Relaxed structures: Im-3m Ta(110) on Pna21 BeSiN2(010)

6 cells of Ta(110) on 2 of BeSiN2(010), with [1-10] along [001]; the film is strained by +0.6% and +0.3% in the plane and −0.4% along its normal. The learned potential PET-MAD placed the film on the substrate, for up to three pairs of terminations. DFT then relaxed up to 6 Å on each side of the interface, with the rest of the substrate held and the rest of the film rigid, and the same atoms of each slab alone.

The interface (Be24N48Si24Ta30), relaxed in r2SCAN+rVV10:
126
Lattice="4.6722 0 0 0 9.9389 0 0 0 40.32" pbc="T T F"
N 0.585 2.895 6.709
N 0.585 7.865 6.709
N 2.971 4.52 6.775
N 2.971 9.489 6.775
Si 2.186 3.055 6.937
Be 4.576 4.339 6.93
Si 2.186 8.024 6.937
Be 4.576 9.309 6.93
Be 0.004 2.042 8.048
Be 0.004 7.011 8.048
N 0.595 0.374 8.149
Si 2.341 0.423 8.12
N 2.92 2.042 8.097
N 0.595 5.344 8.149
Si 2.341 5.393 8.12
N 2.92 7.012 8.097
N 0.569 2.905 9.601
Be 2.33 2.905 9.622
Si 0.003 4.543 9.591
N 2.925 4.585 9.566
N 0.569 7.874 9.601
Be 2.33 7.875 9.622
Si 0.003 9.512 9.591
N 2.925 9.555 9.566
N 0.564 0.425 10.994
Be 2.338 0.41 11.006
Si 0.003 2.063 11.008
N 2.926 2.091 11.025
N 0.564 5.394 10.994
Be 2.338 5.38 11.006
Si 0.003 7.032 11.008
N 2.926 7.06 11.025
N 0.59 2.878 12.426
Si 2.339 2.907 12.443
Be 0.002 4.559 12.444
N 0.59 7.848 12.426
Si 2.339 7.876 12.443
Be 0.002 9.529 12.444
N 2.9 4.547 12.461
N 2.9 9.517 12.461
N 0.59 0.394 13.894
Si 2.339 0.422 13.877
Be 0.002 2.075 13.876
N 2.9 2.062 13.859
N 0.59 5.363 13.894
Si 2.339 5.391 13.877
Be 0.002 7.044 13.876
N 2.9 7.032 13.859
N 0.564 2.907 15.33
Be 2.338 2.895 15.313
Si 0.003 4.548 15.312
N 2.926 4.576 15.295
N 0.564 7.876 15.33
Be 2.338 7.864 15.313
Si 0.003 9.517 15.312
N 2.926 9.545 15.295
N 0.564 0.422 16.729
Be 2.338 0.41 16.745
Si 0.003 2.063 16.746
N 0.564 5.392 16.729
Be 2.338 5.38 16.745
Si 0.003 7.032 16.746
N 2.926 2.091 16.763
N 2.926 7.06 16.763
N 0.589 2.881 18.165
Si 2.339 2.908 18.187
N 2.901 4.547 18.197
Be 0.001 4.556 18.188
N 0.592 7.847 18.162
Si 2.34 7.872 18.184
Be 0.004 9.526 18.169
N 2.905 9.514 18.182
N 0.594 0.408 19.614
Si 2.341 0.429 19.581
N 2.9 2.067 19.611
Be 4.669 2.085 19.61
N 0.588 5.359 19.647
Si 2.337 5.387 19.61
Be 0.003 7.03 19.604
N 2.907 7.025 19.603
N 2.923 4.58 21.041
N 0.587 7.888 21.01
Si 0.014 9.512 21.018
N 2.941 9.514 20.98
N 0.556 2.919 21.065
Be 2.318 2.897 21.134
Si 4.668 4.559 21.086
Be 2.352 7.849 21.083
Be 2.332 0.387 22.291
Be 2.311 5.522 22.333
N 0.565 0.409 22.432
Si 4.645 2.061 22.465
N 0.608 5.436 22.479
Si 0.055 7.173 22.506
N 2.889 2.011 22.567
N 2.946 7.055 22.59
Ta 1.528 1.087 24.446
Ta 4.017 9.383 24.406
Ta 1.279 4.394 24.461
Ta 3.719 5.949 24.511
Ta 1.685 7.803 24.497
Ta 3.605 2.86 24.604
Ta 3.809 1.065 26.753
Ta 1.426 2.744 26.81
Ta 1.429 6.055 26.766
Ta 3.819 7.723 26.753
Ta 1.496 9.399 26.779
Ta 3.735 4.437 26.858
Ta 1.434 1.095 29.057
Ta 3.77 2.752 29.057
Ta 1.434 4.408 29.057
Ta 3.77 6.065 29.057
Ta 1.434 7.721 29.057
Ta 3.77 9.378 29.057
Ta 3.772 1.094 31.412
Ta 1.435 2.751 31.412
Ta 3.772 4.407 31.412
Ta 1.435 6.064 31.412
Ta 3.772 7.72 31.412
Ta 1.435 9.377 31.412
Ta 1.441 1.093 33.606
Ta 3.777 2.749 33.606
Ta 1.441 4.406 33.606
Ta 3.777 6.062 33.606
Ta 1.441 7.719 33.606
Ta 3.777 9.375 33.606

The strained slab of Im-3m Ta(110) alone (Ta30), relaxed in r2SCAN+rVV10:
30
Lattice="4.6722 0 0 0 9.9389 0 0 0 22.4" pbc="T T F"
Ta 1.465 0.925 6.71
Ta 3.802 2.581 6.71
Ta 1.466 4.238 6.71
Ta 3.802 5.894 6.71
Ta 1.465 7.551 6.71
Ta 3.801 9.207 6.71
Ta 3.802 0.925 8.911
Ta 1.466 2.581 8.911
Ta 3.802 4.238 8.911
Ta 1.466 5.894 8.911
Ta 3.802 7.551 8.911
Ta 1.466 9.207 8.911
Ta 1.467 0.925 11.201
Ta 3.803 2.581 11.201
Ta 1.467 4.238 11.201
Ta 3.803 5.894 11.201
Ta 1.467 7.551 11.201
Ta 3.803 9.207 11.201
Ta 3.805 0.924 13.557
Ta 1.468 2.58 13.557
Ta 3.805 4.237 13.557
Ta 1.468 5.893 13.557
Ta 3.805 7.55 13.557
Ta 1.468 9.206 13.557
Ta 1.474 0.922 15.751
Ta 3.811 2.579 15.751
Ta 1.474 4.235 15.751
Ta 3.811 5.892 15.751
Ta 1.474 7.548 15.751
Ta 3.811 9.205 15.751

The interface (Be24N48Si24Ta30), relaxed in r2SCAN+rVV10:
126
Lattice="4.6722 0 0 0 9.9389 0 0 0 40.32" pbc="T T F"
N 2.988 2.101 6.691
N 2.988 7.07 6.691
N 0.619 0.455 6.755
N 0.619 5.425 6.755
Si 2.255 0.672 6.944
Be 4.55 1.942 6.899
Si 2.255 5.641 6.944
Be 4.55 6.911 6.899
Be 2.351 2.931 8.044
Be 2.351 7.9 8.044
N 0.571 2.904 8.135
Si 0.01 4.538 8.097
N 2.936 4.565 8.086
N 0.571 7.874 8.135
Si 0.01 9.508 8.097
N 2.936 9.535 8.086
N 0.56 0.411 9.545
N 0.56 5.381 9.545
Be 2.334 0.413 9.604
Si 0.004 2.058 9.57
N 2.931 2.089 9.583
Be 2.334 5.383 9.604
Si 0.004 7.027 9.57
N 2.931 7.059 9.583
N 0.593 2.878 10.976
Si 2.339 2.907 10.991
N 2.9 4.547 11.009
Be 0.002 4.559 10.992
N 0.593 7.847 10.976
Si 2.339 7.876 10.991
Be 0.002 9.529 10.992
N 2.9 9.517 11.009
N 0.59 0.394 12.442
Si 2.339 0.422 12.425
Be 0.002 2.075 12.424
N 2.9 2.062 12.407
N 0.59 5.363 12.442
Si 2.339 5.391 12.425
Be 0.002 7.044 12.424
N 2.9 7.032 12.407
N 2.926 4.576 13.843
N 2.926 9.545 13.843
N 0.564 2.907 13.878
Be 2.338 2.895 13.861
Si 0.003 4.548 13.86
N 0.564 7.876 13.878
Be 2.338 7.864 13.861
Si 0.003 9.517 13.86
N 0.564 0.422 15.277
Be 2.338 0.41 15.293
Si 0.003 2.063 15.294
N 2.926 2.091 15.312
N 0.564 5.392 15.277
Be 2.338 5.38 15.293
Si 0.003 7.032 15.294
N 2.926 7.06 15.312
N 0.59 2.878 16.712
Si 2.339 2.907 16.73
N 2.9 4.547 16.747
Be 0.002 4.559 16.731
N 0.59 7.848 16.712
Si 2.339 7.876 16.73
Be 0.002 9.529 16.731
N 2.9 9.517 16.747
N 2.897 2.067 18.146
N 2.906 7.028 18.143
N 0.594 0.396 18.162
Si 2.343 0.424 18.158
Be 4.668 2.073 18.163
N 0.586 5.359 18.188
Si 2.337 5.389 18.175
Be 0.004 7.038 18.158
N 0.539 2.906 19.629
Be 2.308 2.901 19.598
Si 4.658 4.543 19.604
N 2.91 4.575 19.606
N 0.585 7.865 19.596
Be 2.359 7.863 19.592
Si 0.018 9.509 19.575
N 2.943 9.541 19.561
Be 2.366 0.424 21.025
N 0.606 0.453 20.962
N 2.873 2.111 21.028
Si 4.611 2.051 21.033
N 0.554 5.368 21.043
Si 0.045 7.027 21.028
N 2.972 7.01 21.034
Be 2.319 5.374 21.112
N 0.699 7.933 22.339
Be 0.079 9.497 22.28
N 3.064 9.535 22.346
Be 4.515 4.559 22.415
Si 2.46 7.907 22.444
N 0.476 2.853 22.491
Si 2.235 2.879 22.476
N 2.803 4.555 22.672
Ta 3.529 6.325 24.428
Ta 3.3 9.75 24.385
Ta 1.135 1.465 24.512
Ta 3.683 3.168 24.484
Ta 0.942 8.069 24.55
Ta 1.364 4.801 24.599
Ta 3.547 1.47 26.791
Ta 1.232 3.093 26.811
Ta 3.573 4.779 26.81
Ta 1.205 6.428 26.828
Ta 3.511 8.06 26.795
Ta 1.177 9.753 26.83
Ta 1.232 1.458 29.078
Ta 3.568 3.114 29.078
Ta 1.232 4.771 29.078
Ta 3.568 6.427 29.078
Ta 1.232 8.084 29.078
Ta 3.568 9.74 29.078
Ta 3.569 1.457 31.433
Ta 1.233 3.113 31.433
Ta 3.569 4.77 31.433
Ta 1.233 6.426 31.433
Ta 3.569 8.083 31.433
Ta 1.233 9.739 31.433
Ta 1.239 1.455 33.627
Ta 3.575 3.112 33.627
Ta 1.239 4.768 33.627
Ta 3.575 6.425 33.627
Ta 1.239 8.081 33.627
Ta 3.575 9.738 33.627
